Relaxed structures: Pmmn CuTe(001) on P-3m1 La2O3(0001)

10 cells of CuTe(001) on 10 of La2O3(0001), with [1-10] along [5-4-10]; the film is strained by +4.6% and +0.2% in the plane and −2.8% along its normal. The learned potential PET-MAD placed the film on the substrate, for up to three pairs of terminations. DFT then relaxed up to 6 Å on each side of the interface, with the rest of the substrate held and the rest of the film rigid, and the same atoms of each slab alone.

The interface (40 Cu, 60 La, 90 O and 40 Te atoms), relaxed in r2SCAN+rVV10:
230
Lattice="-1.9621 10.1951 0 -11.7723 -6.7967 0 0 0 43.2" pbc="T T F"
O -11.774 -4.535 6.702
O -9.812 -1.136 6.702
O -5.888 -1.136 6.702
O -11.774 2.262 6.702
O -7.85 2.262 6.702
O -3.925 2.262 6.702
O -9.812 5.66 6.702
O -5.888 5.66 6.702
O -1.963 5.66 6.702
O -3.925 9.059 6.702
La -11.775 -2.271 7.33
La -7.851 -2.271 7.33
La -9.813 1.127 7.33
La -5.889 1.127 7.33
La -1.965 1.127 7.33
La -11.775 4.525 7.33
La -7.851 4.525 7.33
La -3.927 4.525 7.33
La -5.889 7.924 7.33
La -1.965 7.924 7.33
O -11.77 -6.79 8.865
O -9.808 -3.392 8.865
O -5.883 -3.392 8.865
O -11.77 0.007 8.865
O -7.846 0.007 8.865
O -3.921 0.007 8.865
O -9.808 3.405 8.865
O -5.883 3.405 8.865
O -1.959 3.405 8.865
O -3.921 6.803 8.865
La -11.775 -4.533 10.359
La -7.851 -4.533 10.359
La -9.813 -1.135 10.359
La -5.889 -1.135 10.359
La -1.965 -1.135 10.359
La -11.775 2.263 10.359
La -7.851 2.263 10.359
La -3.927 2.263 10.359
La -5.889 5.662 10.359
La -1.965 5.662 10.359
O -9.808 -5.663 11.032
O -11.77 -2.265 11.032
O -7.846 -2.265 11.032
O -3.922 -2.265 11.032
O -9.808 1.134 11.032
O -5.884 1.134 11.032
O -1.96 1.134 11.032
O -7.846 4.532 11.032
O -3.922 4.532 11.032
O -1.96 7.93 11.032
O -11.772 -4.531 12.798
O -7.848 -4.531 12.798
O -9.81 -1.133 12.798
O -5.886 -1.133 12.798
O -1.962 -1.133 12.798
O -11.772 2.266 12.798
O -7.848 2.266 12.798
O -3.924 2.266 12.798
O -5.886 5.664 12.798
O -1.962 5.664 12.798
La -9.81 -5.664 13.456
La -11.772 -2.266 13.456
La -7.848 -2.266 13.456
La -3.924 -2.266 13.456
La -9.81 1.133 13.456
La -5.886 1.133 13.456
La -1.962 1.133 13.456
La -7.848 4.531 13.456
La -3.924 4.531 13.456
La -1.962 7.929 13.456
O -9.81 -3.398 14.947
O -5.886 -3.398 14.947
O -11.772 0 14.947
O -7.848 0 14.947
O -3.924 0 14.947
O 0 0 14.947
O -9.81 3.398 14.947
O -5.886 3.398 14.947
O -1.962 3.398 14.947
O -3.924 6.797 14.947
La -11.772 -4.531 16.437
La -7.848 -4.531 16.437
La -9.81 -1.133 16.437
La -5.886 -1.133 16.437
La -1.962 -1.133 16.437
La -11.772 2.266 16.437
La -7.848 2.266 16.437
La -3.924 2.266 16.437
La -5.886 5.664 16.437
La -1.962 5.664 16.437
O -9.81 -5.664 17.096
O -11.772 -2.266 17.096
O -7.848 -2.266 17.096
O -3.924 -2.266 17.096
O -9.81 1.133 17.096
O -5.886 1.133 17.096
O -1.962 1.133 17.096
O -7.848 4.531 17.096
O -3.924 4.531 17.096
O -1.962 7.929 17.096
O -11.771 -4.533 18.874
O -9.817 -1.141 18.877
O -5.891 -1.129 18.89
O -11.772 2.263 18.872
O -7.849 2.265 18.883
O -3.924 2.27 18.878
O -9.817 5.658 18.876
O -5.884 5.672 18.871
O -1.954 5.665 18.874
O -3.917 9.064 18.866
La -11.778 -2.275 19.538
La -7.854 -2.273 19.535
La -3.915 -2.257 19.535
La -9.813 1.126 19.535
La -5.882 1.142 19.537
La -1.963 1.13 19.536
La -11.777 4.523 19.537
La -7.843 4.538 19.534
La -3.923 4.541 19.533
La -1.962 7.93 19.535
O -9.824 -3.426 21.028
O -11.768 0.01 21.036
O -7.884 -0.011 21.006
O -3.896 0.002 20.973
O -9.827 3.384 21.029
O -5.877 3.435 20.982
O -1.954 3.404 21.01
O -7.858 6.782 20.987
O -3.905 6.815 20.996
O -1.96 10.187 21.024
La -11.762 -4.525 22.531
La -9.809 -1.132 22.523
La -5.891 -1.144 22.454
La -1.956 -1.127 22.51
La -11.775 2.258 22.539
La -7.866 2.257 22.497
La -3.91 2.285 22.478
La -9.821 5.643 22.512
La -5.892 5.657 22.487
La -1.955 5.679 22.521
O -3.944 -2.264 23.043
O -5.875 1.134 23.01
O -11.767 -2.258 23.127
O -7.83 -2.288 23.083
O -9.795 1.122 23.145
O -1.975 1.149 23.099
O -11.774 4.517 23.145
O -7.846 4.511 23.083
O -3.928 4.555 23.087
O -1.975 7.939 23.141
Te -10.623 -3.914 26.205
Te -8.494 -1.514 26.206
Te -0.966 0.461 26.2
Te -6.304 0.805 26.189
Te -11.601 1.181 26.204
Te -4.142 3.152 26.188
Te -9.451 3.548 26.155
Te -1.984 5.574 26.221
Te -7.276 5.953 26.164
Te -5.083 8.307 26.216
Cu -5.733 4.538 27.746
Cu -6.88 -2.877 27.761
Cu -12.186 -2.58 27.798
Cu -4.721 -0.545 27.79
Cu -10.012 -0.148 27.81
Cu -2.576 1.81 27.78
Cu -7.881 2.192 27.764
Cu -13.152 2.524 27.818
Cu -11.014 4.905 27.76
Cu -3.535 6.945 27.809
Cu -10.497 2.387 28.343
Cu -3.09 4.356 28.343
Cu -8.363 4.736 28.31
Cu -6.221 7.089 28.343
Cu -11.714 -5.15 28.361
Cu -9.526 -2.711 28.358
Cu -2.049 -0.696 28.371
Cu -7.362 -0.322 28.368
Cu -12.659 -0.005 28.358
Cu -5.24 1.981 28.354
Te -7.965 -4.1 29.909
Te -5.807 -1.721 29.936
Te -11.113 -1.372 29.939
Te -3.644 0.642 29.947
Te -1.5 3.025 29.933
Te -6.796 3.38 29.919
Te -12.065 3.733 29.945
Te -4.641 5.734 29.917
Te -8.954 1.023 29.953
Te -2.46 8.122 29.959
Te -10.615 -3.931 33.095
Te -8.457 -1.553 33.095
Te -1.001 0.486 33.095
Te -6.298 0.826 33.095
Te -11.596 1.166 33.095
Te -4.14 3.205 33.095
Te -9.438 3.545 33.095
Te -1.982 5.584 33.095
Te -7.279 5.924 33.095
Te -5.121 8.303 33.095
Cu -6.873 -2.903 34.683
Cu -12.171 -2.563 34.683
Cu -4.715 -0.524 34.683
Cu -10.013 -0.185 34.683
Cu -2.557 1.855 34.683
Cu -7.854 2.194 34.683
Cu -13.152 2.534 34.683
Cu -5.696 4.573 34.683
Cu -10.994 4.913 34.683
Cu -3.538 6.952 34.683
Cu -11.688 -5.119 35.239
Cu -9.53 -2.74 35.239
Cu -2.074 -0.702 35.239
Cu -7.372 -0.362 35.239
Cu -12.669 -0.022 35.239
Cu -5.214 2.017 35.239
Cu -10.511 2.357 35.239
Cu -3.055 4.396 35.239
Cu -8.353 4.736 35.239
Cu -6.195 7.115 35.239
Te -7.967 -4.101 36.835
Te -5.809 -1.723 36.835
Te -11.106 -1.383 36.835
Te -3.651 0.656 36.835
Te -8.948 0.996 36.835
Te -1.492 3.035 36.835
Te -6.79 3.375 36.835
Te -12.087 3.715 36.835
Te -4.632 5.754 36.835
Te -2.473 8.133 36.835

The strained slab of Pmmn CuTe(001) alone (40 Cu and 40 Te atoms), relaxed in r2SCAN+rVV10:
80
Lattice="-1.9621 10.1951 0 -11.7723 -6.7967 0 0 0 24" pbc="T T F"
Te -10.622 -3.929 6.764
Te -8.464 -1.55 6.764
Te -1.008 0.489 6.764
Te -6.306 0.829 6.764
Te -11.603 1.169 6.764
Te -4.147 3.208 6.764
Te -9.445 3.548 6.764
Te -1.989 5.587 6.764
Te -7.287 5.926 6.764
Te -5.128 8.305 6.764
Cu -6.889 -2.908 8.365
Cu -12.186 -2.568 8.365
Cu -4.731 -0.529 8.365
Cu -10.028 -0.189 8.365
Cu -2.572 1.85 8.365
Cu -7.87 2.19 8.365
Cu -13.167 2.53 8.365
Cu -5.712 4.569 8.365
Cu -11.009 4.909 8.365
Cu -3.553 6.948 8.365
Cu -11.696 -5.117 8.918
Cu -9.538 -2.738 8.918
Cu -2.082 -0.699 8.918
Cu -7.38 -0.36 8.918
Cu -12.677 -0.02 8.918
Cu -5.221 2.019 8.918
Cu -10.519 2.359 8.918
Cu -3.063 4.398 8.918
Cu -8.361 4.738 8.918
Cu -6.202 7.117 8.918
Te -7.971 -4.097 10.507
Te -5.813 -1.718 10.507
Te -11.111 -1.378 10.507
Te -3.655 0.661 10.507
Te -8.952 1 10.507
Te -1.496 3.039 10.507
Te -6.794 3.379 10.507
Te -12.092 3.719 10.507
Te -4.636 5.758 10.507
Te -2.478 8.137 10.507
Te -10.626 -3.929 13.495
Te -8.467 -1.55 13.495
Te -1.012 0.489 13.495
Te -6.309 0.829 13.495
Te -11.607 1.169 13.495
Te -4.151 3.208 13.495
Te -9.448 3.548 13.495
Te -1.993 5.587 13.495
Te -7.29 5.927 13.495
Te -5.132 8.306 13.495
Cu -6.884 -2.9 15.084
Cu -12.182 -2.561 15.084
Cu -4.726 -0.521 15.084
Cu -10.024 -0.182 15.084
Cu -2.568 1.857 15.084
Cu -7.865 2.197 15.084
Cu -13.163 2.537 15.084
Cu -5.707 4.576 15.084
Cu -11.005 4.916 15.084
Cu -3.549 6.955 15.084
Cu -11.699 -5.117 15.639
Cu -9.541 -2.738 15.639
Cu -2.085 -0.699 15.639
Cu -7.383 -0.359 15.639
Cu -12.68 -0.019 15.639
Cu -5.224 2.02 15.639
Cu -10.522 2.36 15.639
Cu -3.066 4.399 15.639
Cu -8.364 4.739 15.639
Cu -6.206 7.118 15.639
Te -7.978 -4.098 17.235
Te -5.82 -1.72 17.235
Te -11.117 -1.38 17.235
Te -3.661 0.659 17.235
Te -8.959 0.999 17.235
Te -1.503 3.038 17.235
Te -6.801 3.378 17.235
Te -12.098 3.718 17.235
Te -4.643 5.757 17.235
Te -2.484 8.136 17.235
